Relaxed structures: P63/mmc MoS2(0001) on P4mm BaTiO3(100)

9 cells of MoS2(0001) on 5 of BaTiO3(100), with [1-100] along [011]; the film is strained by +3.2% and −1.0% in the plane and +0.0% along its normal. The learned potential PET-MAD placed the film on the substrate, for up to three pairs of terminations. DFT then relaxed up to 6 Å on each side of the interface, with the rest of the substrate held and the rest of the film rigid, and the same atoms of each slab alone.

The interface (25 Ba, 36 Mo, 75 O, 72 S and 25 Ti atoms), relaxed in r2SCAN+rVV10:
233
Lattice="3.9762 4.0379 0 -11.9285 8.0758 0 0 0 56" pbc="T T F"
O 0.096 1.929 6.709
O -1.941 3.887 6.731
O 2.035 3.887 6.731
O -7.856 5.967 6.709
O -3.88 5.967 6.709
O 0.096 5.967 6.709
O -9.893 7.925 6.731
O -5.917 7.925 6.731
O -1.941 7.925 6.731
O -7.856 10.005 6.709
Ti -2.064 2.096 6.841
Ti 1.912 2.096 6.841
Ti -6.04 6.134 6.841
Ti -2.064 6.134 6.841
Ti -6.04 10.172 6.841
Ba -3.995 4.047 8.642
Ba -0.019 4.047 8.642
Ba 3.957 4.047 8.642
Ba -7.971 8.085 8.642
Ba -3.995 8.085 8.642
O -1.965 1.966 8.722
O -5.942 6.004 8.722
O -1.965 6.004 8.722
O -9.918 10.042 8.722
O -5.942 10.042 8.722
O 0.048 1.962 10.709
Ti -2.057 2.101 10.727
Ti 1.919 2.101 10.727
O -1.969 3.935 10.711
O 2.007 3.935 10.711
O -7.904 6 10.709
O -3.928 6 10.709
O 0.048 6 10.709
Ti -6.033 6.139 10.727
Ti -2.057 6.139 10.727
O -9.921 7.973 10.711
O -5.945 7.973 10.711
O -1.969 7.973 10.711
O -7.904 10.038 10.709
Ti -6.033 10.177 10.727
Ba 0 0.013 12.695
O -1.988 1.974 12.695
Ba -3.976 4.051 12.695
Ba 0 4.051 12.695
O -5.964 6.012 12.695
O -1.988 6.012 12.695
Ba -7.952 8.088 12.695
Ba -3.976 8.088 12.695
O -9.94 10.05 12.695
O -5.964 10.05 12.695
O 0 1.974 14.683
Ti -1.988 2.087 14.683
Ti 1.988 2.087 14.683
O -1.988 3.953 14.683
O 1.988 3.953 14.683
O -7.952 6.012 14.683
O -3.976 6.012 14.683
O 0 6.012 14.683
Ti -5.964 6.125 14.683
Ti -1.988 6.125 14.683
O -9.94 7.991 14.683
O -5.964 7.991 14.683
O -1.988 7.991 14.683
O -7.952 10.05 14.683
Ti -5.964 10.163 14.683
Ba 0 0.013 16.671
O -1.988 1.974 16.671
Ba -3.976 4.051 16.671
Ba 0 4.051 16.671
O -5.964 6.012 16.671
O -1.988 6.012 16.671
Ba -7.952 8.088 16.671
Ba -3.976 8.088 16.671
O -9.94 10.05 16.671
O -5.964 10.05 16.671
O 0 1.974 18.659
Ti -1.988 2.087 18.659
Ti 1.988 2.087 18.659
O -1.988 3.953 18.659
O 1.988 3.953 18.659
O -7.952 6.012 18.659
O -3.976 6.012 18.659
O 0 6.012 18.659
Ti -5.964 6.125 18.659
Ti -1.988 6.125 18.659
O -9.94 7.991 18.659
O -5.964 7.991 18.659
O -1.988 7.991 18.659
O -7.952 10.05 18.659
Ti -5.964 10.163 18.659
Ba 0 0.01 20.629
O -1.99 1.972 20.615
Ba -3.976 4.048 20.629
Ba 0 4.047 20.629
O -5.966 6.01 20.616
O -1.989 6.012 20.616
Ba -7.952 8.086 20.629
Ba -3.976 8.085 20.63
O -9.942 10.049 20.616
O -5.965 10.049 20.616
O -0.004 1.98 22.647
O -3.98 6.017 22.646
O -7.956 10.054 22.648
Ti -1.986 2.072 22.686
Ti 1.992 2.073 22.686
O -1.991 3.969 22.654
O 1.987 3.97 22.658
O -7.956 6.017 22.651
O -0.004 6.016 22.651
Ti -5.962 6.109 22.686
Ti -1.983 6.112 22.686
O -9.943 8.008 22.657
O -5.966 8.007 22.655
O -1.99 8.008 22.66
Ti -5.96 10.149 22.687
Ba -3.97 4.061 24.55
Ba -7.949 8.094 24.549
Ba 0 0.016 24.551
O -1.987 1.976 24.561
Ba -0.005 4.047 24.551
O -5.962 6.013 24.562
O -1.994 6.005 24.559
Ba -3.983 8.083 24.552
O -9.943 10.046 24.56
O -5.968 10.046 24.56
S 0.395 1.605 27.68
S -1.822 3.849 27.677
S 1.282 4.743 27.684
S -7.114 5.195 27.685
S -4.021 6.084 27.674
S -0.936 6.979 27.684
S -9.336 7.436 27.682
S -6.232 8.333 27.678
S -8.44 10.566 27.68
Mo -3.129 2.503 29.222
Mo -0.039 3.4 29.221
Mo 3.058 4.295 29.222
Mo -5.338 4.746 29.221
Mo -2.247 5.643 29.222
Mo -7.549 6.991 29.221
Mo -4.455 7.884 29.22
Mo -9.758 9.234 29.223
Mo -6.663 10.128 29.223
S 0.392 1.602 30.764
S -1.816 3.845 30.764
S 1.278 4.74 30.763
S -7.118 5.19 30.762
S -4.025 6.088 30.764
S -0.931 6.985 30.765
S -9.327 7.435 30.765
S -6.232 8.329 30.763
S -8.442 10.574 30.765
S -3.112 2.517 33.863
S -0.019 3.414 33.863
S 3.073 4.312 33.863
S -5.321 4.76 33.863
S -2.228 5.657 33.863
S -7.53 7.003 33.863
S -4.437 7.901 33.863
S -9.739 9.247 33.863
S -6.646 10.144 33.863
Mo 0.413 1.617 35.41
Mo -1.796 3.86 35.41
Mo 1.297 4.757 35.41
Mo -7.097 5.206 35.41
Mo -4.005 6.103 35.41
Mo -0.912 7 35.41
Mo -9.306 7.449 35.41
Mo -6.214 8.347 35.41
Mo -8.423 10.59 35.41
S -3.111 2.518 36.957
S -0.019 3.415 36.957
S 3.074 4.313 36.957
S -5.32 4.761 36.957
S -2.228 5.659 36.957
S -7.529 7.005 36.957
S -4.437 7.902 36.957
S -9.738 9.248 36.957
S -6.646 10.145 36.957
S 0.417 1.618 40.064
S -1.792 3.861 40.064
S 1.301 4.759 40.064
S -7.093 5.207 40.064
S -4.001 6.105 40.064
S -0.908 7.002 40.064
S -9.302 7.451 40.064
S -6.21 8.348 40.064
S -8.419 10.591 40.064
Mo -3.108 2.518 41.611
Mo -0.015 3.415 41.611
Mo 3.077 4.313 41.611
Mo -5.317 4.761 41.611
Mo -2.224 5.659 41.611
Mo -7.526 7.005 41.611
Mo -4.433 7.902 41.611
Mo -9.735 9.248 41.611
Mo -6.642 10.145 41.611
S 0.416 1.618 43.158
S -1.793 3.861 43.158
S 1.299 4.758 43.158
S -7.095 5.207 43.158
S -4.002 6.104 43.158
S -0.909 7.002 43.158
S -9.304 7.45 43.158
S -6.211 8.348 43.158
S -8.42 10.591 43.158
S -3.12 2.516 46.209
S -0.028 3.413 46.209
S 3.065 4.311 46.209
S -5.33 4.759 46.209
S -2.237 5.657 46.209
S -7.538 7.003 46.209
S -4.446 7.9 46.209
S -9.747 9.246 46.209
S -6.655 10.143 46.209
Mo 0.403 1.617 47.756
Mo -1.806 3.86 47.756
Mo 1.286 4.758 47.756
Mo -7.108 5.206 47.756
Mo -4.015 6.103 47.756
Mo -0.922 7.001 47.756
Mo -9.317 7.449 47.756
Mo -6.224 8.347 47.756
Mo -8.433 10.59 47.756
S -3.122 2.518 49.303
S -0.029 3.415 49.303
S 3.063 4.312 49.303
S -5.331 4.761 49.303
S -2.238 5.658 49.303
S -7.54 7.004 49.303
S -4.447 7.902 49.303
S -9.749 9.248 49.303
S -6.656 10.145 49.303

The strained slab of P63/mmc MoS2(0001) alone (36 Mo and 72 S atoms), relaxed in r2SCAN+rVV10:
108
Lattice="3.9762 4.0379 0 -11.9285 8.0758 0 0 0 35.84" pbc="T T F"
S 0.403 1.598 7.129
S -1.806 3.841 7.129
S 1.286 4.739 7.129
S -7.108 5.187 7.129
S -4.016 6.084 7.129
S -0.923 6.982 7.128
S -9.317 7.431 7.129
S -6.224 8.328 7.129
S -8.433 10.571 7.129
Mo -3.123 2.499 8.676
Mo -0.03 3.396 8.676
Mo 3.063 4.293 8.676
Mo -5.332 4.742 8.676
Mo -2.239 5.639 8.676
Mo -7.54 6.985 8.676
Mo -4.448 7.882 8.676
Mo -9.749 9.229 8.676
Mo -6.657 10.126 8.676
S 0.401 1.599 10.222
S -1.808 3.842 10.222
S 1.284 4.74 10.222
S -7.111 5.189 10.222
S -4.017 6.085 10.222
S -0.925 6.983 10.222
S -9.319 7.432 10.222
S -6.226 8.331 10.222
S -8.435 10.572 10.222
S -3.137 2.496 13.272
S -0.045 3.393 13.272
S 3.048 4.291 13.272
S -5.346 4.739 13.272
S -2.254 5.637 13.272
S -7.555 6.983 13.272
S -4.463 7.88 13.272
S -9.764 9.226 13.272
S -6.672 10.123 13.272
Mo 0.388 1.596 14.819
Mo -1.821 3.839 14.819
Mo 1.271 4.736 14.819
Mo -7.123 5.185 14.819
Mo -4.03 6.082 14.819
Mo -0.938 6.98 14.819
Mo -9.332 7.428 14.819
Mo -6.239 8.326 14.819
Mo -8.448 10.569 14.819
S -3.137 2.497 16.366
S -0.044 3.394 16.366
S 3.048 4.292 16.366
S -5.346 4.74 16.366
S -2.253 5.638 16.366
S -7.555 6.984 16.366
S -4.462 7.881 16.366
S -9.764 9.227 16.366
S -6.671 10.124 16.366
S 0.392 1.597 19.473
S -1.817 3.84 19.473
S 1.275 4.738 19.473
S -7.119 5.186 19.473
S -4.026 6.084 19.473
S -0.934 6.981 19.473
S -9.328 7.43 19.473
S -6.235 8.327 19.473
S -8.444 10.57 19.473
Mo -3.134 2.497 21.02
Mo -0.041 3.394 21.02
Mo 3.052 4.292 21.02
Mo -5.342 4.74 21.02
Mo -2.25 5.638 21.02
Mo -7.551 6.984 21.02
Mo -4.459 7.881 21.02
Mo -9.76 9.227 21.02
Mo -6.668 10.124 21.02
S 0.39 1.597 22.566
S -1.819 3.84 22.566
S 1.274 4.738 22.566
S -7.12 5.186 22.566
S -4.028 6.083 22.566
S -0.935 6.981 22.566
S -9.329 7.429 22.566
S -6.237 8.327 22.566
S -8.446 10.57 22.566
S -3.146 2.495 25.618
S -0.053 3.393 25.618
S 3.039 4.29 25.618
S -5.355 4.738 25.618
S -2.262 5.636 25.618
S -7.564 6.982 25.618
S -4.471 7.879 25.618
S -9.773 9.225 25.618
S -6.68 10.122 25.618
Mo 0.377 1.596 27.165
Mo -1.832 3.839 27.165
Mo 1.261 4.737 27.165
Mo -7.133 5.185 27.165
Mo -4.041 6.083 27.165
Mo -0.948 6.98 27.165
Mo -9.342 7.429 27.165
Mo -6.249 8.326 27.165
Mo -8.459 10.569 27.165
S -3.148 2.497 28.712
S -0.055 3.394 28.712
S 3.038 4.291 28.712
S -5.357 4.74 28.712
S -2.264 5.637 28.712
S -7.565 6.983 28.712
S -4.473 7.881 28.712
S -9.774 9.227 28.712
S -6.682 10.124 28.712

The interface (25 Ba, 36 Mo, 75 O, 72 S and 25 Ti atoms), relaxed in r2SCAN+rVV10:
233
Lattice="3.9762 4.0379 0 -11.9285 8.0758 0 0 0 56" pbc="T T F"
O -1.995 1.968 6.923
O -5.971 6.006 6.923
O -1.995 6.006 6.923
O -9.947 10.044 6.923
O -5.971 10.044 6.923
Ba 0.01 0.02 6.968
Ba -3.966 4.058 6.968
Ba 0.01 4.058 6.968
Ba -7.943 8.096 6.968
Ba -3.966 8.096 6.968
O -0.008 1.98 8.834
Ti -1.972 2.074 8.816
Ti 2.004 2.074 8.816
O -1.99 3.969 8.826
O 1.986 3.969 8.826
O -7.961 6.018 8.834
O -3.985 6.017 8.834
O -0.009 6.017 8.834
Ti -5.949 6.112 8.816
Ti -1.972 6.112 8.816
O -9.942 8.007 8.826
O -5.966 8.007 8.826
O -1.99 8.007 8.826
O -7.961 10.056 8.834
Ti -5.949 10.15 8.816
Ba 0.004 0.014 10.873
O -1.99 1.972 10.863
Ba -3.973 4.052 10.873
Ba 0.004 4.052 10.873
O -5.966 6.01 10.863
O -1.99 6.01 10.863
Ba -7.949 8.089 10.873
Ba -3.973 8.089 10.873
O -9.943 10.048 10.863
O -5.966 10.048 10.863
O 0 1.974 12.834
Ti -1.988 2.087 12.834
Ti 1.988 2.087 12.834
O -1.988 3.953 12.834
O 1.988 3.953 12.834
O -7.952 6.012 12.834
O -3.976 6.012 12.834
O 0 6.012 12.834
Ti -5.964 6.125 12.834
Ti -1.988 6.125 12.834
O -9.94 7.991 12.834
O -5.964 7.991 12.834
O -1.988 7.991 12.834
O -7.952 10.05 12.834
Ti -5.964 10.163 12.834
Ba 0 0.013 14.821
O -1.988 1.974 14.821
Ba -3.976 4.051 14.821
Ba 0 4.051 14.821
O -5.964 6.012 14.821
O -1.988 6.012 14.821
Ba -7.952 8.088 14.821
Ba -3.976 8.088 14.821
O -9.94 10.05 14.821
O -5.964 10.05 14.821
O 0 1.974 16.81
Ti -1.988 2.087 16.81
Ti 1.988 2.087 16.81
O -1.988 3.953 16.81
O 1.988 3.953 16.81
O -7.952 6.012 16.81
O -3.976 6.012 16.81
O 0 6.012 16.81
Ti -5.964 6.125 16.81
Ti -1.988 6.125 16.81
O -9.94 7.991 16.81
O -5.964 7.991 16.81
O -1.988 7.991 16.81
O -7.952 10.05 16.81
Ti -5.964 10.163 16.81
Ba 0 0.013 18.798
O -1.988 1.974 18.798
Ba -3.976 4.051 18.798
Ba 0 4.051 18.798
O -5.964 6.012 18.798
O -1.988 6.012 18.798
Ba -7.952 8.088 18.798
Ba -3.976 8.088 18.798
O -9.94 10.05 18.798
O -5.964 10.05 18.798
O 0.046 1.966 20.782
Ti -2.054 2.102 20.778
Ti 1.923 2.1 20.759
O -1.972 3.941 20.784
O 2.005 3.936 20.781
O -7.906 6.003 20.785
O -3.933 6.002 20.783
O 0.041 6.004 20.787
Ti -6.028 6.138 20.766
Ti -2.054 6.138 20.77
O -9.924 7.979 20.782
O -5.947 7.974 20.783
O -1.971 7.976 20.783
O -7.912 10.041 20.782
Ti -6.031 10.177 20.779
O -1.96 1.962 22.769
Ba -0.019 4.047 22.846
Ba 3.956 4.046 22.849
O -5.935 6 22.781
O -1.973 6.005 22.783
Ba -7.973 8.085 22.844
Ba -3.993 8.083 22.848
O -9.918 10.041 22.782
O -5.944 10.041 22.768
Ba -3.999 4.046 22.855
Ti 1.911 2.097 24.649
Ti -2.068 2.103 24.671
O -1.949 3.897 24.736
O 2.031 3.894 24.749
O -7.875 5.971 24.739
O 0.084 5.976 24.744
Ti -6.049 6.148 24.658
Ti -2.065 6.129 24.669
O -9.904 7.93 24.749
O -5.925 7.942 24.731
Ti -6.042 10.174 24.672
O 0.081 1.927 24.762
O -3.896 5.971 24.786
O -1.951 7.925 24.769
O -7.869 10.016 24.764
S -2.278 2.278 27.492
S 0.793 3.186 27.507
S 3.887 4.09 27.491
S -4.509 4.535 27.498
S -1.437 5.458 27.485
S -6.696 6.755 27.501
S -3.629 7.682 27.497
S -8.945 9.036 27.494
S -5.833 9.93 27.483
Mo -0.509 1.842 29.046
Mo 2.574 2.755 29.049
Mo -2.733 4.094 29.025
Mo 0.358 4.989 29.022
Mo -1.851 7.247 29.045
Mo -10.246 7.69 29.035
Mo -7.152 8.578 29.015
Mo -4.053 9.471 29.034
Mo -4.925 6.333 29.051
S -2.304 2.291 30.568
S 0.792 3.202 30.587
S 3.893 4.089 30.595
S -4.498 4.535 30.59
S -1.418 5.434 30.57
S -6.719 6.785 30.574
S -3.624 7.687 30.595
S -8.92 9.022 30.577
S -5.841 9.916 30.564
S -0.5 1.857 33.694
S 2.592 2.754 33.694
S -2.709 4.101 33.694
S 0.383 4.998 33.694
S -8.011 5.446 33.694
S -4.918 6.344 33.694
S -1.826 7.241 33.694
S -10.22 7.69 33.694
S -7.127 8.587 33.694
Mo -0.068 0.06 35.24
Mo -2.277 2.303 35.24
Mo 0.816 3.2 35.24
Mo -4.486 4.546 35.24
Mo -1.393 5.443 35.24
Mo -6.695 6.789 35.24
Mo -3.602 7.687 35.24
Mo -8.904 9.033 35.24
Mo -5.811 9.93 35.24
S -0.5 1.858 36.788
S 2.593 2.756 36.788
S -2.709 4.102 36.788
S 0.384 4.999 36.788
S -8.01 5.448 36.788
S -4.918 6.345 36.788
S -1.825 7.242 36.788
S -10.219 7.691 36.788
S -7.127 8.588 36.788
S -0.064 0.061 39.895
S -2.273 2.304 39.895
S 0.82 3.202 39.895
S -4.482 4.548 39.895
S -1.389 5.445 39.895
S -6.691 6.791 39.895
S -3.598 7.688 39.895
S -8.9 9.034 39.895
S -5.807 9.931 39.895
Mo -0.496 1.858 41.442
Mo 2.596 2.756 41.442
Mo -2.705 4.102 41.442
Mo 0.387 4.999 41.442
Mo -8.007 5.447 41.442
Mo -4.914 6.345 41.442
Mo -1.822 7.242 41.442
Mo -10.216 7.691 41.442
Mo -7.123 8.588 41.442
S -0.065 0.061 42.988
S -2.274 2.304 42.988
S 0.818 3.201 42.988
S -4.483 4.547 42.988
S -1.391 5.445 42.988
S -6.692 6.791 42.988
S -3.6 7.688 42.988
S -8.901 9.034 42.988
S -5.808 9.931 42.988
S -0.509 1.856 46.04
S 2.584 2.754 46.04
S -2.718 4.1 46.04
S 0.375 4.997 46.04
S -8.02 5.446 46.04
S -4.927 6.343 46.04
S -1.834 7.24 46.04
S -10.228 7.689 46.04
S -7.136 8.586 46.04
Mo -0.078 0.06 47.586
Mo -2.287 2.303 47.586
Mo 0.805 3.2 47.586
Mo -4.496 4.546 47.586
Mo -1.403 5.444 47.586
Mo -6.705 6.79 47.586
Mo -3.612 7.687 47.586
Mo -8.914 9.033 47.586
Mo -5.821 9.93 47.586
S -0.511 1.858 49.133
S 2.582 2.755 49.133
S -2.72 4.101 49.133
S 0.373 4.998 49.133
S -8.021 5.447 49.133
S -4.928 6.345 49.133
S -1.836 7.242 49.133
S -10.23 7.691 49.133
S -7.138 8.588 49.133
